Relaxed point defects in Mg2Si (Pnma)

Each is one defect in a periodic cell, named by the atoms that it adds and removes. Nearby atoms may have rearranged, and its site needn't be the most stable one. Unless it was free, the lattice is the bulk crystal's, which may come from another functional.

One Mg vacancy (Mg31Si16), relaxed in r2SCAN:
47
Lattice="-6.9928 0 7.9877 6.9928 -8.3988 0 13.9855 -16.7977 15.9753" pbc="T T T"
Mg 6.099 -9.377 3.427
Mg 0.969 -3.159 4.547
Si 5.342 -7.322 4.958
Si -1.742 -3.044 5.004
Mg 3.241 -5.313 5.309
Mg -3.753 -0.933 5.309
Mg 6.746 -9.419 6.639
Mg -0.261 -5.268 6.747
Si 1.811 -7.322 6.904
Si 8.695 -11.596 7.053
Mg 4.477 -7.322 7.468
Mg -2.592 -3.038 7.509
Mg 9.391 -13.736 8.558
Mg 2.398 -9.307 8.558
Si 5.207 -9.376 9.003
Si -1.887 -5.119 8.995
Mg 7.177 -11.521 9.347
Mg 10.717 -15.721 10.698
Mg 3.702 -11.594 10.684
Si 8.827 -13.528 11.099
Si 1.833 -9.516 11.099
Mg 6.099 -13.667 11.414
Mg 12.94 -17.839 11.534
Mg 1.072 -7.322 12.426
Mg 7.962 -11.486 12.535
Si 12.234 -15.721 13.041
Si 5.251 -11.601 12.992
Mg 10.274 -13.565 13.389
Mg 3.281 -9.479 13.389
Mg 6.747 -13.625 14.627
Mg 13.724 -17.775 14.734
Si 15.687 -19.847 15.041
Si 8.781 -15.721 14.989
Mg 4.401 -11.606 15.496
Mg 11.498 -15.721 15.587
Mg 16.434 -21.985 16.472
Mg 9.441 -17.856 16.472
Si 12.098 -17.924 16.983
Si 5.208 -13.667 16.991
Mg 14.17 -19.922 17.334
Mg 7.206 -15.721 17.298
Mg 17.728 -24.12 18.629
Mg 10.695 -19.848 18.672
Si 15.644 -22.033 18.975
Si 8.651 -17.808 18.975
Mg 12.94 -22.002 19.522
Mg 7.921 -15.721 20.448

One interstitial N atom (Mg48NSi24), relaxed in r2SCAN with the lattice free:
73
Lattice="-6.9421 -0.0822 7.9953 0.0001 -0.1383 15.9906 0.0236 12.6593 -0.1081" pbc="T T T"
Mg -0.993 7.205 3.444
Mg -0.914 11.594 3.377
Mg -1.019 3.111 3.508
Si -1.563 9.417 4.812
Si -1.738 0.989 4.984
Si -1.799 5.175 4.992
Mg -3.66 11.5 5.165
Mg -3.712 3.077 5.337
Mg -3.701 7.358 5.271
Mg -0.173 7.367 6.542
Mg -0.169 11.519 6.497
Mg -0.239 3.099 6.693
Si -5.122 9.496 6.792
Si -5.193 1.039 6.989
Si -5.193 5.278 7.015
Mg -2.438 9.454 7.329
Mg -2.494 1.011 7.498
Mg -2.523 5.265 7.51
Mg -4.41 11.591 8.328
Mg -4.469 3.129 8.478
Mg -4.464 7.464 8.511
Si -1.72 11.55 8.828
Si -1.723 7.393 8.875
Si -1.774 3.128 8.988
Mg -6.614 9.498 9.182
Mg -6.699 0.988 9.328
Mg -6.702 5.159 9.326
N -5.136 8.496 10.304
Mg -3.268 9.485 10.449
Mg -3.272 1.022 10.685
Mg -3.212 5.052 10.659
Si -5.194 11.69 10.853
Si -5.238 3.088 11.034
Si -5.19 6.86 10.963
Mg -1.012 7.258 11.418
Mg -0.98 11.5 11.362
Mg -0.944 3.038 11.496
Mg -5.807 9.342 12.141
Mg -5.981 1.001 12.508
Mg -6.07 5.061 12.591
Si -1.785 9.377 12.809
Si -1.695 0.938 12.974
Si -1.656 5.129 12.979
Mg -3.68 11.525 13.166
Mg -3.672 3.072 13.33
Mg -3.699 7.089 13.323
Mg -0.187 11.507 14.522
Mg -0.201 3.072 14.638
Mg -0.178 7.265 14.584
Si -5.136 9.324 14.787
Si -5.184 0.908 15.01
Si -5.163 5.108 15.043
Mg -2.447 9.368 15.359
Mg -2.474 0.926 15.491
Mg -2.449 5.146 15.511
Mg -4.413 11.423 16.323
Mg -4.407 7.274 16.421
Mg -4.446 2.998 16.489
Si -1.712 11.475 16.847
Si -1.692 7.316 16.895
Si -1.742 3.034 16.971
Mg -6.73 9.362 17.144
Mg -6.702 0.869 17.316
Mg -6.721 5.163 17.293
Mg -3.158 9.295 18.536
Mg -3.26 0.842 18.645
Mg -3.308 5.029 18.641
Si -5.205 11.388 18.837
Si -5.213 7.145 18.932
Si -5.218 2.927 19
Mg -5.988 9.297 20.316
Mg -5.949 0.83 20.463
Mg -5.934 5.067 20.459

One interstitial C atom (CMg48Si24), relaxed in r2SCAN with the lattice free:
73
Lattice="-6.9227 0 8.0372 0.0256 0 16.0967 0 12.6002 0" pbc="T T T"
Mg -0.982 3.152 3.521
Mg -0.981 7.349 3.521
Mg -0.957 11.55 3.643
Si -1.723 5.25 4.977
Si -1.726 1.073 5.053
Si -1.726 9.428 5.053
Mg -3.685 3.186 5.339
Mg -3.685 7.314 5.339
Mg -3.697 11.55 5.371
Mg -0.235 3.145 6.707
Mg -0.235 7.355 6.707
Mg -0.206 11.55 6.738
Si -5.2 5.25 7.011
Si -5.27 1.021 7.057
Si -5.27 9.479 7.057
Mg -2.506 5.25 7.499
Mg -2.535 1.049 7.555
Mg -2.535 9.452 7.555
Mg -4.471 3.158 8.506
Mg -4.471 7.343 8.506
Mg -4.513 11.55 8.557
Si -1.789 3.178 9.003
Si -1.789 7.322 9.003
Si -1.769 11.55 9.021
Mg -6.73 5.25 9.347
Mg -6.668 1.132 9.48
Mg -6.668 9.368 9.48
Mg -3.241 1.067 10.699
Mg -3.233 5.25 10.669
Mg -3.241 9.434 10.699
Si -5.225 3.14 11.049
Si -5.225 7.36 11.049
Si -5.193 11.55 11.113
Mg -0.961 3.185 11.506
Mg -0.961 7.316 11.506
Mg -0.948 11.55 11.514
Mg -5.956 5.25 12.534
Mg -5.915 1.05 12.592
Mg -5.915 9.451 12.592
Si -1.671 1.109 12.939
Si -1.671 9.391 12.939
Si -1.727 5.25 13.029
Mg -3.672 3.179 13.361
Mg -3.672 7.322 13.361
Mg -3.429 11.55 13.586
Mg -0.337 11.55 14.646
Mg -0.213 3.148 14.715
Mg -0.213 7.352 14.715
Si -5.23 1.125 15.112
Si -5.169 5.25 15.059
Si -5.23 9.376 15.112
Mg -2.501 1.105 15.489
Mg -2.501 9.396 15.489
Mg -2.483 5.25 15.561
C -2.35 11.55 15.623
Mg -4.444 11.55 16.46
Mg -4.432 3.17 16.579
Mg -4.432 7.33 16.579
Si -1.738 3.145 17.065
Si -1.738 7.355 17.065
Si -1.733 11.55 17.313
Mg -6.725 1.089 17.412
Mg -6.735 5.25 17.361
Mg -6.725 9.411 17.412
Mg -3.211 1.116 18.831
Mg -3.236 5.25 18.759
Mg -3.211 9.384 18.831
Si -5.192 3.167 19.106
Si -5.192 7.333 19.106
Si -5.083 11.55 19.06
Mg -5.91 1.055 20.576
Mg -5.95 5.25 20.584
Mg -5.91 9.446 20.576

One interstitial O atom (Mg48OSi24), relaxed in r2SCAN with the lattice free:
73
Lattice="-6.9759 0.0254 7.9977 0.0237 0.1473 16.0155 0.0878 12.5904 0.1147" pbc="T T T"
Mg -0.947 3.143 3.526
Mg -0.974 7.322 3.571
Mg -0.839 11.558 3.64
Si -1.663 1.049 5.03
Si -1.71 5.209 5.023
Si -1.646 9.425 5.065
Mg -3.675 3.167 5.337
Mg -3.649 7.307 5.35
Mg -3.59 11.584 5.44
Mg -0.187 3.201 6.703
Mg -0.18 7.396 6.712
Mg -0.069 11.61 6.808
Si -5.14 1.121 7.021
Si -5.191 5.309 7.017
Si -5.167 9.571 7.098
Mg -2.469 5.277 7.533
Mg -2.446 1.081 7.554
Mg -2.433 9.503 7.574
Mg -4.429 3.209 8.508
Mg -4.427 7.389 8.495
Mg -4.346 11.614 8.633
Si -1.724 3.188 9.024
Si -1.72 7.376 9.001
Si -1.627 11.539 9.15
Mg -6.708 1.131 9.343
Mg -6.722 5.319 9.361
Mg -6.695 9.448 9.414
Mg -3.307 9.43 10.63
Mg -3.205 1.123 10.72
Mg -3.234 5.281 10.68
Si -5.218 3.193 11.023
Si -5.322 7.342 10.98
Si -5.061 11.591 11.178
Mg -0.919 3.243 11.53
Mg -0.986 7.458 11.564
Mg -0.785 11.647 11.665
O -2.497 8.652 12.248
Mg -5.944 1.112 12.516
Mg -5.987 5.277 12.515
Mg -5.925 9.47 12.561
Si -1.639 1.163 13.037
Si -1.707 5.312 13.007
Mg -3.698 7.357 13.244
Mg -3.664 3.242 13.342
Si -1.392 9.54 13.28
Mg -3.58 11.693 13.532
Mg -0.183 3.317 14.695
Mg -0.117 7.553 14.788
Mg -0.053 11.821 14.869
Si -5.149 1.183 15.032
Si -5.175 5.372 15.025
Si -5.063 9.596 15.054
Mg -2.457 5.393 15.528
Mg -2.453 1.204 15.551
Mg -2.383 9.603 15.683
Mg -4.413 3.29 16.517
Mg -4.399 7.469 16.508
Mg -4.329 11.681 16.627
Si -1.707 3.301 17.024
Si -1.736 7.454 17.085
Si -1.611 11.711 17.153
Mg -6.682 1.156 17.361
Mg -6.709 5.355 17.358
Mg -6.649 9.497 17.381
Mg -3.195 1.187 18.709
Mg -3.198 5.39 18.695
Mg -3.156 9.585 18.762
Si -5.198 3.314 19.031
Si -5.231 7.491 19.023
Si -5.071 11.735 19.137
Mg -5.919 1.222 20.517
Mg -5.975 5.411 20.52
Mg -5.811 9.583 20.547

One interstitial B atom (BMg48Si24), relaxed in r2SCAN with the lattice free:
73
Lattice="6.9664 0 8.0182 0.0031 0 -16.0394 0 12.5874 0" pbc="T T T"
Mg 0.24 1.033 -14.723
Mg 0.24 5.242 -14.723
Mg 0.249 9.431 -14.699
Si 1.697 7.27 -13.084
Si 1.697 11.592 -13.084
Si 1.711 3.138 -13.048
Mg 0.926 1.07 -11.57
Mg 0.926 5.205 -11.57
Mg 1.067 9.431 -11.585
Mg 3.206 7.083 -10.762
Mg 3.206 11.779 -10.762
Mg 3.253 3.138 -10.733
B 3.24 9.431 -10.39
Si 1.754 1.04 -9.045
Si 1.754 5.235 -9.045
Si 1.802 9.431 -9.013
Mg 4.461 1.056 -8.528
Mg 4.461 5.219 -8.528
Mg 4.508 9.431 -8.389
Mg 2.514 3.138 -7.553
Mg 2.495 7.296 -7.496
Mg 2.495 11.567 -7.496
Si 5.211 3.138 -7.051
Si 5.183 7.307 -7.029
Si 5.183 11.556 -7.029
Mg 0.198 1.065 -6.713
Mg 0.198 5.21 -6.713
Mg 0.239 9.431 -6.621
Mg 3.698 1.056 -5.369
Mg 3.698 5.219 -5.369
Mg 3.66 9.431 -5.33
Si 1.708 3.138 -5.042
Si 1.692 7.37 -4.978
Si 1.692 11.493 -4.978
Mg 5.964 3.137 -4.537
Mg 5.989 7.339 -4.516
Mg 5.989 11.524 -4.516
Mg 0.978 1.044 -3.54
Mg 0.978 5.231 -3.54
Mg 0.951 9.431 -3.465
Si 5.216 1.04 -3.045
Si 5.216 5.235 -3.045
Si 5.311 9.431 -2.998
Mg 3.243 3.138 -2.704
Mg 3.266 7.332 -2.677
Mg 3.266 11.53 -2.677
Mg 6.721 3.137 -1.353
Mg 6.725 7.308 -1.354
Mg 6.725 11.555 -1.354
Si 1.766 1.046 -1.022
Si 1.766 5.229 -1.022
Si 1.751 9.431 -0.979
Mg 4.459 1.044 -0.513
Mg 4.459 5.231 -0.513
Mg 4.477 9.431 -0.481
Mg 2.493 3.137 0.471
Mg 2.531 7.319 0.476
Mg 2.531 11.543 0.476
Si 5.187 3.137 0.972
Si 5.239 7.327 0.971
Si 5.239 11.535 0.971
Mg 3.691 1.07 2.644
Mg 3.691 5.205 2.644
Mg 3.594 9.431 2.735
Mg 5.989 3.137 3.485
Mg 5.971 7.319 3.508
Mg 5.971 11.543 3.508
Si 5.248 1.057 4.982
Si 5.248 5.218 4.982
Si 5.142 9.431 5.051
Mg 6.762 3.137 6.682
Mg 6.773 7.28 6.698
Mg 6.773 11.583 6.698

One interstitial Cl atom (ClMg48Si24), relaxed in r2SCAN with the lattice free:
73
Lattice="-7.063 -0.0001 8.014 0.0235 -0.0001 16.0486 0 12.5678 0.0001" pbc="T T T"
Mg -0.989 3.174 3.513
Mg -1.036 7.31 3.52
Mg -0.989 11.447 3.513
Si -1.708 1.026 4.945
Si -1.773 5.245 5.034
Si -1.773 9.376 5.034
Mg -3.687 3.212 5.296
Mg -3.801 7.31 5.309
Mg -3.687 11.408 5.296
Mg -0.255 3.146 6.671
Mg -0.28 7.31 6.724
Mg -0.255 11.475 6.671
Si -5.144 1.026 6.983
Si -5.269 5.286 6.991
Si -5.269 9.335 6.991
Mg -2.48 1.026 7.454
Mg -2.517 5.231 7.562
Mg -2.517 9.39 7.562
Mg -4.52 3.213 8.431
Mg -4.52 11.408 8.431
Mg -4.492 7.31 8.548
Si -1.779 3.079 9.042
Si -1.779 11.541 9.043
Si -1.809 7.31 9.07
Mg -6.917 1.026 9.2
Mg -6.82 5.241 9.391
Mg -6.82 9.38 9.391
Mg -3.733 1.026 10.184
Mg -3.284 5.143 10.707
Mg -3.284 9.477 10.707
Si -5.389 3.204 10.968
Si -5.354 7.31 11.025
Si -5.389 11.417 10.969
Mg -1.03 7.31 11.581
Mg -0.856 2.907 11.666
Mg -0.856 11.714 11.666
Cl -2.625 1.026 12.262
Mg -6.093 1.026 12.423
Mg -6.157 5.276 12.515
Mg -6.157 9.345 12.516
Si -1.786 5.125 13.021
Si -1.786 9.495 13.021
Mg -4.036 3.326 13.387
Mg -3.839 7.31 13.353
Mg -4.036 11.295 13.387
Si -0.253 1.026 14.041
Mg -0.269 3.512 14.822
Mg -0.207 7.31 14.796
Mg -0.269 11.109 14.822
Si -5.134 1.026 14.919
Si -5.338 5.237 15.042
Si -5.338 9.384 15.042
Mg -2.431 1.026 15.533
Mg -2.622 5.265 15.551
Mg -2.622 9.355 15.551
Mg -4.475 3.119 16.488
Mg -4.475 11.502 16.488
Mg -4.577 7.31 16.556
Si -1.798 3.191 17.074
Si -1.835 7.31 17.063
Si -1.798 11.43 17.074
Mg -6.778 1.026 17.277
Mg -6.853 5.177 17.41
Mg -6.853 9.444 17.41
Mg -3.06 1.026 18.578
Mg -3.269 5.222 18.708
Mg -3.269 9.399 18.708
Si -5.264 3.214 18.975
Si -5.264 11.407 18.975
Si -5.377 7.31 19.056
Mg -5.536 1.026 20.283
Mg -6.094 5.22 20.518
Mg -6.094 9.401 20.518
